Relaxed crystal structures

Sr2RhNbO6 (P21/c), relaxed in PBE:
{"group": "P2_1/n", "cell": {"a": 5.663, "b": 5.64, "c": 7.985, "beta": 90}, "sites": [["Sr", "4e", 0.9972, 0.0169, 0.2492], ["Rh", "2c", 0.5, 0, 0.5], ["Nb", "2b", 0.5, 0, 0], ["O", "4e", 0.0509, 0.4946, 0.2533], ["O", "4e", 0.7231, 0.2704, 0.0267], ["O", "4e", 0.7303, 0.2763, 0.4741]]}

ScNb3O6 (P6322), relaxed in PBE:
{"group": "P6_322", "cell": {"a": 5.071, "c": 10.843}, "sites": [["Sc", "2c", "1/3", "2/3", 0.25], ["Nb", "6g", 0.3309, 0, 0], ["O", "12i", 0.6546, -0.0108, 0.1209]]}

Ba2BiNbO6 (R-3), relaxed in PBE:
{"group": "R-3", "cell": {"a": 6.137, "c": 14.805}, "sites": [["Ba", "6c", 0, 0, 0.2516], ["Bi", "3a", 0, 0, 0], ["Nb", "3b", 0, 0, 0.5], ["O", "18f", 0.3642, 0.2403, 0.9113]]}

Ba2BiNbO6 (R3), no spin, relaxed in PBE:
{"group": "R3", "cell": {"a": 6.134, "c": 14.9}, "sites": [["Ba", "3a", 0, 0, 0.256], ["Ba", "3a", 0, 0, 0.7541], ["Bi", "3a", 0, 0, 0.0037], ["Nb", "3a", 0, 0, 0.501], ["O", "9b", 0.363, 0.2402, 0.905], ["O", "9b", 0.6361, 0.7601, 0.0834]]}

NbO2I (Pnma), relaxed in PBE:
{"group": "Pnma", "cell": {"a": 23.041, "b": 3.787, "c": 3.974}, "sites": [["Nb", "4c", 0.0607, 0.25, 0.0494], ["O", "4c", 0.9705, 0.25, 0.0064], ["O", "4c", 0.0666, 0.25, 0.499], ["I", "4c", 0.8398, 0.25, 0.0045]]}

LiNb2O4 (Pnnm), relaxed in PBE:
{"group": "Pnnm", "cell": {"a": 10.642, "b": 5.127, "c": 2.951}, "sites": [["Li", "2a", 0, 0, 0], ["Nb", "4g", 0.2435, 0.3558, 0], ["O", "4g", 0.1386, 0.6992, 0], ["O", "4g", 0.37, 0.6724, 0]]}
